Relaxed structures: Imm2 Cu2GeTe3(010) on Fm-3m PbSe(100)

3 cells of Cu2GeTe3(010) on 4 of PbSe(100), with [001] along [001]; the film is strained by +4.4% and −4.3% in the plane and −0.5% along its normal. The learned potential PET-MAD placed the film on the substrate, for up to three pairs of terminations. DFT then relaxed up to 6 Å on each side of the interface, with the rest of the substrate held and the rest of the film rigid, and the same atoms of each slab alone.

The interface (12 Cu, 6 Ge, 32 Pb, 32 Se and 18 Te atoms), relaxed in r2SCAN+rVV10:
100
Lattice="4.3452 4.3452 0 -8.6904 8.6904 0 0 0 50.4" pbc="T T F"
Se -0.003 4.338 7.649
Se -4.348 8.683 7.649
Se -0.003 8.683 7.649
Se -4.348 13.028 7.649
Pb 2.167 2.171 7.67
Pb -2.178 6.516 7.67
Pb 2.167 6.516 7.67
Pb -2.178 10.861 7.67
Pb -0.004 4.345 10.547
Pb 4.342 4.345 10.547
Pb -4.349 8.69 10.547
Pb -0.003 8.69 10.547
Se 2.168 2.169 10.555
Se -2.177 6.514 10.555
Se 2.168 6.514 10.555
Se -2.177 10.859 10.555
Se 0 0 13.756
Pb -2.173 2.173 13.756
Pb 2.173 2.173 13.756
Se -4.345 4.345 13.756
Se 0 4.345 13.756
Pb -6.518 6.518 13.756
Pb -2.173 6.518 13.756
Se -4.345 8.69 13.756
Pb 0 0 16.829
Se -2.173 2.173 16.829
Se 2.173 2.173 16.829
Pb -4.345 4.345 16.829
Pb 0 4.345 16.829
Se -6.518 6.518 16.829
Se -2.173 6.518 16.829
Pb -4.345 8.69 16.829
Se 0 0 19.901
Pb -2.173 2.173 19.901
Pb 2.173 2.173 19.901
Se -4.345 4.345 19.901
Se 0 4.345 19.901
Pb -6.518 6.518 19.901
Pb -2.173 6.518 19.901
Se -4.345 8.69 19.901
Pb 0 0 22.974
Se -2.173 2.173 22.974
Se 2.173 2.173 22.974
Pb -4.345 4.345 22.974
Pb 0 4.345 22.974
Se -6.518 6.518 22.974
Se -2.173 6.518 22.974
Pb -4.345 8.69 22.974
Se 4.334 4.346 26.01
Pb 2.154 2.162 26.116
Pb -2.188 6.511 26.094
Pb 2.159 6.502 26.107
Pb -2.196 10.86 26.104
Se -0.042 4.339 26.162
Se -4.361 8.661 26.158
Se -0.01 8.691 26.179
Pb 4.306 4.313 29.004
Se 2.14 6.456 28.962
Se -2.248 10.848 28.956
Se 2.156 2.172 29.073
Pb 0.064 4.369 29.098
Pb -4.317 8.764 29.094
Pb -0.011 8.681 29.168
Se -2.125 6.587 29.413
Cu -2.483 6.271 31.863
Te 0.826 0.881 32.061
Te -2.202 3.736 32.086
Te -5.021 6.543 32.08
Cu 0.147 3.195 32.658
Cu -5.55 8.893 32.662
Te -1.5 7.253 34.063
Ge 4.171 4.23 34.245
Te 1.497 4.501 34.263
Ge 1.192 7.183 34.295
Ge -1.562 9.945 34.297
Te -4.245 10.247 34.265
Cu 0.425 3.391 36.309
Cu -2.437 6.312 36.255
Cu -5.359 9.177 36.309
Te 0.833 0.893 36.419
Te -2.074 3.806 36.449
Te -4.943 6.678 36.452
Te 1.548 4.508 38.315
Te -1.349 7.404 38.315
Te -4.246 10.301 38.315
Cu 4.05 4.112 38.408
Cu 1.153 7.009 38.408
Cu -1.744 9.906 38.408
Te 0.79 0.841 40.456
Ge 0.558 3.507 40.509
Te -2.107 3.738 40.456
Ge -2.338 6.404 40.509
Te -5.004 6.635 40.456
Ge -5.235 9.3 40.509
Cu 3.761 3.81 42.004
Cu 0.864 6.706 42.004
Cu -2.032 9.603 42.004
Te 1.446 4.393 42.747
Te -1.451 7.289 42.747
Te -4.348 10.186 42.747

The strained slab of Imm2 Cu2GeTe3(010) alone (12 Cu, 6 Ge and 18 Te atoms), relaxed in r2SCAN+rVV10:
36
Lattice="4.3452 4.3452 0 -8.6904 8.6904 0 0 0 24" pbc="T T F"
Te 0.706 0.768 6.626
Te -2.191 3.664 6.626
Te -5.088 6.561 6.626
Cu 0.117 3.075 7.353
Cu -2.78 5.972 7.353
Cu -5.677 8.868 7.353
Ge 4.149 4.213 8.856
Te 1.47 4.431 8.914
Ge 1.252 7.11 8.857
Te -1.427 7.327 8.914
Ge -1.644 10.006 8.857
Te -4.324 10.224 8.914
Cu 0.401 3.364 10.972
Cu -2.497 6.26 10.973
Cu -5.393 9.157 10.972
Te 0.8 0.866 11.055
Te -2.097 3.763 11.055
Te -4.994 6.66 11.055
Te 1.523 4.488 12.963
Te -1.374 7.385 12.963
Te -4.271 10.282 12.963
Cu 4.025 4.093 13.057
Cu 1.128 6.99 13.057
Cu -1.768 9.886 13.057
Te 0.765 0.822 15.104
Te -2.132 3.719 15.104
Te -5.029 6.615 15.104
Ge 0.534 3.488 15.158
Ge -2.363 6.384 15.158
Ge -5.26 9.281 15.158
Cu 3.736 3.79 16.653
Cu 0.84 6.687 16.653
Cu -2.057 9.584 16.653
Te 1.421 4.373 17.396
Te -1.476 7.27 17.396
Te -4.373 10.167 17.396
